Relaxed structures from a DFT study of these cases:
- the reaction O-H* + Mo(NMe2)4 → O-Mo(NMe2)3* + HNMe2 (Mo(NMe2)4 = tetrakis(dimethylamido)molybdenum) on amorphous SiO2 with 4.1 OH per nm²
- tetrakis(dimethylamido)molybdenum adsorbed on amorphous SiO2 with 4.1 OH per nm²

They can include metastable forms and reference structures, such as a clean host or a free molecule. Learned potentials proposed many of the starting structures, and made any amorphous part.

A slab (C6H29MoN3O60Si29), relaxed in r2SCAN+rVV10 with the first 34 atoms held:
128
Lattice="12.0481 0 0 -0.1842 12.0409 0 0 0 32.5" pbc="T T F"
H 6.495 8.504 6
H 1.397 2.37 6.221
H 5.891 4.253 6.189
H 11.44 11.547 6.236
O 0.269 11.59 6.618
O 0.771 2.226 6.933
O 8.161 3.645 7.092
H 10.634 4.226 7.212
Si 6.606 3.958 7.436
Si 6.571 8.685 7.449
Si 0.771 0.764 7.654
O 7.192 10.182 7.744
H 2.94 4.14 7.884
Si 9.444 3.98 8.027
O 5.941 2.668 8.148
O 7.549 7.546 8.092
O 5.076 8.57 8.086
O 2.237 0.405 8.21
O 6.488 5.182 8.481
O 9.145 0.083 8.704
O 11.695 0.874 8.784
O 9.067 5.368 8.81
O 3.884 10.753 8.875
O 9.703 2.679 8.951
Si 7.654 6.183 8.968
Si 7.948 10.878 9
Si 3.326 0.06 9.346
Si 10.2 1.178 9.301
Si 4.285 9.267 9.312
O 8.806 9.659 9.647
O 2.968 8.441 9.835
O 6.863 11.426 10.101
O 5.329 9.28 10.562
O 2.308 11.819 10.685
Si 3.022 4.299 9.326
O 3.062 5.896 9.442
O 4.472 1.158 9.656
Si 5.363 2.508 9.663
O 4.377 3.733 9.995
O 1.796 3.627 10.148
O 7.303 6.46 10.517
Si 2.871 7.016 10.556
O 6.53 2.605 10.789
O 10.342 1.098 10.903
O 1.416 6.775 11.228
Si 9.176 9.477 11.223
O 11.71 3.29 11.528
O 10.651 10.021 11.518
O 4.134 7.033 11.586
Si 1.276 3.323 11.653
O 8.997 7.964 11.742
Si 7.086 11.499 11.709
O 9.023 3.178 11.752
Si 10.437 2.372 11.912
Si 4.973 8.4 11.921
Si 7.595 2.436 12.001
Si 7.664 7.068 11.96
Si 1.985 0.285 12.131
O 7.955 0.862 12.067
O 8.134 10.344 12.106
O 1.935 1.924 12.19
O 0.301 11.813 12.36
O 6.4 7.938 12.531
O 1.669 4.581 12.641
Si 1.152 6.136 12.694
O 5.833 11.346 12.72
Si 11.377 10.626 12.829
O 3.993 9.259 12.873
O 7.976 5.911 13.028
O 11.67 6.209 13.23
O 2.724 11.615 13.264
O 10.727 1.855 13.402
O 0.186 9.376 13.397
O 7.059 2.802 13.482
O 1.918 7.19 13.686
O 10.3 11.282 13.87
Si 3.358 10.283 13.96
H 2.893 2.77 14.394
Si 1.124 8.468 14.356
H 7.951 10.341 14.402
Si 5.937 11.327 14.378
Si 10.286 0.753 14.504
Si 8.565 5.636 14.507
O 9.229 4.164 14.631
Si 11.294 6.458 14.818
O 6.217 0.789 14.926
O 8.752 1.108 14.879
Si 7.349 1.947 14.865
H 3.645 4.968 14.923
O 9.7 6.748 14.88
O 2.274 9.478 14.877
O 7.115 10.344 14.88
O 4.541 10.744 14.941
H 10.135 4.159 14.988
C 2.632 2.569 15.438
H 6.616 6.269 15.446
O 0.093 7.742 15.393
H 1.751 1.924 15.46
O 11.629 5.099 15.612
O 7.341 5.656 15.588
O 11.267 0.788 15.774
H 3.476 2.033 15.891
C 3.484 4.749 15.986
H 7.208 3.82 16.071
O 7.112 2.862 16.165
N 2.372 3.813 16.158
H 11.457 1.597 16.301
H 4.412 4.315 16.381
H 3.275 5.684 16.508
Mo 0.728 4.28 16.986
N 12.003 2.649 17.735
H 1.682 1.46 17.867
H 10.182 3.691 17.963
H 10.064 1.957 18.244
H 0.181 0.624 18.298
C 0.721 1.575 18.367
C 10.708 2.832 18.394
N 1.265 5.326 18.5
H 11.402 6.194 18.604
H 3.2 4.55 18.756
C 2.51 5.234 19.248
C 0.299 6.195 19.156
H 0.662 7.23 19.181
H 2.988 6.219 19.326
H 0.899 1.79 19.429
H 10.823 2.993 19.473
H 0.102 5.88 20.189
H 2.331 4.873 20.27
